Relaxed crystal structures

NbSeOF7 (P1), relaxed in r2SCAN+D4:
{"group": "P1", "cell": {"a": 5.239, "b": 5.103, "c": 5.688, "alpha": 94.11, "beta": 86.49, "gamma": 85.9}, "sites": [["Nb", "1a", 0.9875, 0.025, 0.031], ["F", "1a", 0.2856, 0.2159, -0.0113], ["F", "1a", 0.708, 0.8077, 1.0128], ["F", "1a", 0.1385, 0.8231, 0.2532], ["F", "1a", 0.865, 0.1883, 0.7661], ["F", "1a", 0.8245, 0.2752, 0.2496], ["O", "1a", 0.1782, 0.7419, 0.7778], ["Se", "1a", 0.4435, 0.5566, 0.7104], ["F", "1a", 0.5905, 0.7515, 0.517], ["F", "1a", 0.3321, 0.3544, 0.4921]]}

Hg3Se2F2 (I213), relaxed in r2SCAN+D4:
{"group": "I2_13", "cell": {"a": 8.375}, "sites": [["Hg", "12b", 0.332, 0, 0.25], ["Se", "8a", 0.2934, 0.2934, 0.2934], ["F", "8a", 0.0228, 0.0228, 0.0228]]}

Hg3O2F2 (P-1), relaxed in r2SCAN+D4:
{"group": "P-1", "cell": {"a": 3.662, "b": 6.014, "c": 6.082, "alpha": 115.5, "beta": 95.44, "gamma": 98.54}, "sites": [["Hg", "1a", 0, 0, 0], ["Hg", "2i", 0.7941, 0.5791, 0.28], ["O", "2i", 0.1625, 0.3506, 0.2801], ["F", "2i", 0.4847, 0.8196, 0.2279]]}

Hg9O8F2 (P-1), no spin, relaxed in r2SCAN+D4:
{"group": "P-1", "cell": {"a": 3.542, "b": 8.839, "c": 11.041, "alpha": 74.28, "beta": 88.72, "gamma": 78.89}, "sites": [["Hg", "1a", 0, 0, 0], ["Hg", "2i", 0.1858, 0.6028, 0.1033], ["Hg", "2i", 0.3769, 0.2041, 0.2023], ["Hg", "2i", 0.5556, 0.8148, 0.3051], ["Hg", "2i", 0.7933, 0.4219, 0.3955], ["O", "2i", 0.4245, 0.7996, 0.0496], ["O", "2i", 0.9511, 0.4036, 0.1611], ["O", "2i", 0.8018, 0.0079, 0.242], ["O", "2i", 0.3318, 0.6116, 0.3602], ["F", "2i", 0.2708, 0.2396, 0.4396]]}

Hg9O8F2 (P-1), no spin, relaxed in r2SCAN+D4:
{"group": "P-1", "cell": {"a": 3.654, "b": 6.037, "c": 14.546, "alpha": 86.24, "beta": 90.06, "gamma": 98.09}, "sites": [["Hg", "1a", 0, 0, 0], ["Hg", "2i", 0.7181, 0.4212, 0.1031], ["Hg", "2i", 0.4288, 0.8409, 0.2079], ["Hg", "2i", 0.1703, 0.2734, 0.3097], ["Hg", "2i", 0.8591, 0.6915, 0.4169], ["O", "2i", 0.7107, 0.2631, 0.9839], ["O", "2i", 0.7256, 0.58, 0.2218], ["O", "2i", 0.1288, 0.1002, 0.1945], ["O", "2i", 0.2242, 0.4598, 0.4202], ["F", "2i", 0.571, 0.961, 0.3929]]}

Hg9O8F2 (P-1), relaxed in r2SCAN+D4:
{"group": "P-1", "cell": {"a": 3.639, "b": 7.526, "c": 12.1, "alpha": 101.97, "beta": 83.67, "gamma": 97.94}, "sites": [["Hg", "1a", 0, 0, 0], ["Hg", "2i", 0.7024, 0.4037, 0.1054], ["Hg", "2i", 0.3979, 0.8079, 0.2037], ["Hg", "2i", 0.0768, 0.2038, 0.311], ["Hg", "2i", 0.8, 0.6138, 0.4067], ["O", "2i", 0.0509, 0.2669, 0.9854], ["O", "2i", 0.3637, 0.5459, 0.2264], ["O", "2i", 0.429, 0.0729, 0.1884], ["O", "2i", 0.7318, 0.3478, 0.4288], ["F", "2i", 0.8619, 0.8745, 0.3765]]}

Hg7O6F2 (P-1), relaxed in r2SCAN+D4:
{"group": "P-1", "cell": {"a": 3.637, "b": 7.53, "c": 9.412, "alpha": 91.89, "beta": 93.62, "gamma": 97.8}, "sites": [["Hg", "1a", 0, 0, 0], ["Hg", "2i", 0.7503, 0.3803, 0.1269], ["Hg", "2i", 0.4813, 0.7497, 0.2631], ["Hg", "2i", 0.2529, 0.1358, 0.3819], ["O", "2i", 0.7289, 0.1123, 0.1538], ["O", "2i", 0.7731, 0.6494, 0.1094], ["O", "2i", 0.1952, 0.8651, 0.4109], ["F", "2i", 0.3025, 0.4036, 0.3441]]}

Hg5O4F2 (P-1), no spin, relaxed in r2SCAN+D4:
{"group": "P-1", "cell": {"a": 3.714, "b": 3.61, "c": 15.146, "alpha": 83.09, "beta": 96.17, "gamma": 117.67}, "sites": [["Hg", "1a", 0, 0, 0], ["Hg", "2i", 0.5497, 0.6965, 0.19], ["Hg", "2i", 0.0781, 0.4283, 0.3744], ["O", "2i", 0.7758, 0.1766, 0.0945], ["O", "2i", 0.3238, 0.222, 0.2868], ["F", "2i", 0.8119, 0.6824, 0.4446]]}

Hg7O6F2 (C2), relaxed in r2SCAN+D4:
{"group": "C2", "cell": {"a": 6.308, "b": 3.677, "c": 21.088, "beta": 95.04}, "sites": [["Hg", "2a", 0, 0.252, 0], ["Hg", "4c", 0.9208, 0.8972, 0.1373], ["Hg", "4c", 0.1948, 0.8953, 0.275], ["Hg", "4c", 0.0874, 0.2559, 0.4085], ["O", "4c", 0.7933, 0.2413, 0.0687], ["O", "4c", 0.0589, 0.5636, 0.2058], ["O", "4c", 0.3184, 0.2362, 0.3446], ["F", "4c", 0.8242, 0.2499, 0.4599]]}

Hg7O6F2 (C2), relaxed in r2SCAN+rVV10:
{"group": "C2", "cell": {"a": 6.271, "b": 3.641, "c": 20.94, "beta": 95.03}, "sites": [["Hg", "2a", 0, 0.252, 0], ["Hg", "4c", 0.9174, 0.8862, 0.1372], ["Hg", "4c", 0.1992, 0.8846, 0.2748], ["Hg", "4c", 0.0901, 0.2569, 0.4085], ["O", "4c", 0.7888, 0.2389, 0.0687], ["O", "4c", 0.0591, 0.5464, 0.2058], ["O", "4c", 0.325, 0.2346, 0.3442], ["F", "4c", 0.824, 0.2505, 0.4602]]}
